Relaxed surfaces of AlSi4Fe5 (Cmmm)

Miller indices refer to the conventional cell with roughly a = 3.9 Å, b = 19.4 Å, c = 2.7 Å. A slab's termination, or an adsorbate's site, needn't be the most stable one. Unless it was free, the lattice is the bulk crystal's, which may come from another functional.

A (100) slab (4 Al, 20 Fe and 16 Si atoms), relaxed in RPBE:
40
Lattice="2.7897 0 0 0 19.7072 0 0 0 20.0723" pbc="T T F"
Al 0 0 6.801
Si 0 4.016 7.015
Si 0 15.691 7.015
Fe 1.395 2.117 7.093
Si 0 7.917 7.115
Fe 1.395 9.854 7.078
Si 0 11.79 7.115
Fe 1.395 17.591 7.093
Fe 1.395 5.956 7.152
Fe 1.395 13.751 7.152
Fe 1.395 0 8.957
Si 0 1.939 8.974
Si 0 17.768 8.974
Fe 1.395 3.962 9.072
Si 0 5.899 9.056
Fe 1.395 7.809 9.142
Al 0 9.854 9.095
Fe 1.395 11.898 9.142
Si 0 13.808 9.056
Fe 1.395 15.745 9.072
Fe 1.395 2.045 10.93
Fe 1.395 17.662 10.93
Al 0 0 10.978
Si 0 3.955 11.016
Fe 1.395 5.892 11.001
Fe 1.395 13.816 11.001
Si 0 15.753 11.016
Si 0 7.915 11.098
Fe 1.395 9.854 11.115
Si 0 11.792 11.098
Fe 1.395 3.898 12.92
Fe 1.395 15.809 12.92
Fe 1.395 0 12.994
Si 0 1.936 12.958
Fe 1.395 7.737 12.979
Fe 1.395 11.97 12.979
Si 0 17.771 12.958
Si 0 5.838 13.057
Si 0 13.87 13.057
Al 0 9.854 13.272

A (100) slab with CH3 added as an adsorbate (8 Al, 1 C, 40 Fe, 3 H and 32 Si atoms), relaxed in RPBE with the first 40 atoms held:
84
Lattice="5.5794 0 0 0 19.7072 0 0 0 20.0723" pbc="T T F"
Al 0 0 5.551
Al 2.79 0 5.551
Fe 1.395 2.117 5.843
Fe 4.185 2.117 5.843
Si 0 4.016 5.765
Si 2.79 4.016 5.765
Fe 1.395 9.854 5.828
Fe 4.185 9.854 5.828
Si 0 15.691 5.765
Si 2.79 15.691 5.765
Fe 1.395 17.591 5.843
Fe 4.185 17.591 5.843
Fe 1.395 5.956 5.902
Fe 4.185 5.956 5.902
Si 0 7.917 5.865
Si 2.79 7.917 5.865
Si 0 11.79 5.865
Si 2.79 11.79 5.865
Fe 1.395 13.751 5.902
Fe 4.185 13.751 5.902
Fe 1.395 0 7.707
Fe 4.185 0 7.707
Si 0 1.939 7.724
Si 2.79 1.939 7.724
Si 0 17.768 7.724
Si 2.79 17.768 7.724
Fe 1.395 3.962 7.822
Fe 4.185 3.962 7.822
Si 0 5.899 7.806
Si 2.79 5.899 7.806
Al 0 9.854 7.845
Al 2.79 9.854 7.845
Si 0 13.808 7.806
Si 2.79 13.808 7.806
Fe 1.395 15.745 7.822
Fe 4.185 15.745 7.822
Fe 1.395 7.809 7.892
Fe 4.185 7.809 7.892
Fe 1.395 11.898 7.892
Fe 4.185 11.898 7.892
Fe 1.394 2.041 9.678
Fe 4.185 2.041 9.678
Fe 1.396 13.817 9.749
Fe 4.184 13.818 9.749
Fe 1.395 17.661 9.68
Fe 4.185 17.661 9.68
Al 0 19.705 9.726
Al 2.79 19.705 9.727
Si 0 3.949 9.759
Si 2.79 3.952 9.757
Fe 1.402 5.905 9.758
Fe 4.177 5.905 9.758
Si 0 11.802 9.844
Si 2.79 11.787 9.837
Si 0 15.751 9.766
Si 2.79 15.753 9.766
Si 0 7.909 9.855
Si 2.79 7.907 9.905
Fe 1.389 9.844 9.871
Fe 4.19 9.844 9.871
Si 0 1.934 11.708
Si 2.79 1.921 11.71
Fe 1.411 3.885 11.663
Fe 4.169 3.885 11.663
Si 0 5.764 11.725
Fe 1.413 11.981 11.723
Fe 4.166 11.981 11.723
Fe 1.394 15.811 11.672
Fe 4.186 15.812 11.672
Si 0 17.769 11.708
Si 2.79 17.77 11.708
Fe 1.393 19.703 11.744
Fe 4.187 19.703 11.744
Si 2.79 5.866 11.794
Fe 1.323 7.716 11.805
Fe 4.256 7.716 11.805
Si 0 13.866 11.803
Si 2.79 13.886 11.818
Al 0 9.933 11.988
Al 2.79 9.85 11.968
C 0 8.37 13.51
H 0.895 7.768 13.814
H 4.684 7.768 13.813
H 0 9.253 14.177

A (100) slab with CH3 added as an adsorbate (8 Al, 1 C, 40 Fe, 3 H and 32 Si atoms), relaxed in RPBE with the first 40 atoms held:
84
Lattice="5.5794 0 0 0 19.7072 0 0 0 20.0723" pbc="T T F"
Al 0 0 5.551
Al 2.79 0 5.551
Fe 1.395 2.117 5.843
Fe 4.185 2.117 5.843
Si 0 4.016 5.765
Si 2.79 4.016 5.765
Fe 1.395 9.854 5.828
Fe 4.185 9.854 5.828
Si 0 15.691 5.765
Si 2.79 15.691 5.765
Fe 1.395 17.591 5.843
Fe 4.185 17.591 5.843
Fe 1.395 5.956 5.902
Fe 4.185 5.956 5.902
Si 0 7.917 5.865
Si 2.79 7.917 5.865
Si 0 11.79 5.865
Si 2.79 11.79 5.865
Fe 1.395 13.751 5.902
Fe 4.185 13.751 5.902
Fe 1.395 0 7.707
Fe 4.185 0 7.707
Si 0 1.939 7.724
Si 2.79 1.939 7.724
Si 0 17.768 7.724
Si 2.79 17.768 7.724
Fe 1.395 3.962 7.822
Fe 4.185 3.962 7.822
Si 0 5.899 7.806
Si 2.79 5.899 7.806
Al 0 9.854 7.845
Al 2.79 9.854 7.845
Si 0 13.808 7.806
Si 2.79 13.808 7.806
Fe 1.395 15.745 7.822
Fe 4.185 15.745 7.822
Fe 1.395 7.809 7.892
Fe 4.185 7.809 7.892
Fe 1.395 11.898 7.892
Fe 4.185 11.898 7.892
Al 0 0 9.728
Al 2.79 0 9.728
Fe 1.395 2.045 9.681
Fe 4.185 2.044 9.679
Fe 4.185 5.896 9.745
Fe 1.395 13.816 9.749
Fe 1.395 17.662 9.681
Fe 4.185 17.662 9.681
Si 0 3.954 9.764
Si 2.79 3.954 9.764
Fe 1.395 5.905 9.767
Si 2.795 11.795 9.843
Si 5.573 11.795 9.843
Fe 4.184 13.814 9.753
Si 0.001 15.752 9.767
Si 2.789 15.752 9.767
Si 0.018 7.909 9.864
Si 2.773 7.909 9.864
Fe 4.184 9.847 9.858
Fe 1.395 9.854 9.872
Fe 4.185 0.002 11.745
Si 0.004 1.937 11.71
Si 2.786 1.938 11.71
Fe 1.395 3.903 11.667
Fe 4.185 3.891 11.667
Fe 4.186 7.739 11.699
Fe 1.394 11.982 11.716
Fe 4.184 11.95 11.74
Fe 1.395 15.809 11.673
Fe 4.185 15.807 11.673
Si 2.791 17.77 11.708
Si 5.578 17.77 11.708
Fe 1.395 19.705 11.744
Si 2.795 5.836 11.777
Si 5.577 5.837 11.779
Fe 1.398 7.769 11.825
Si 2.802 13.868 11.81
Si 5.566 13.868 11.81
Al 0.01 9.861 11.997
Al 2.777 9.861 12.002
C 1.422 8.653 13.807
H 1.432 7.638 14.236
H 0.549 9.17 14.244
H 2.296 9.178 14.236
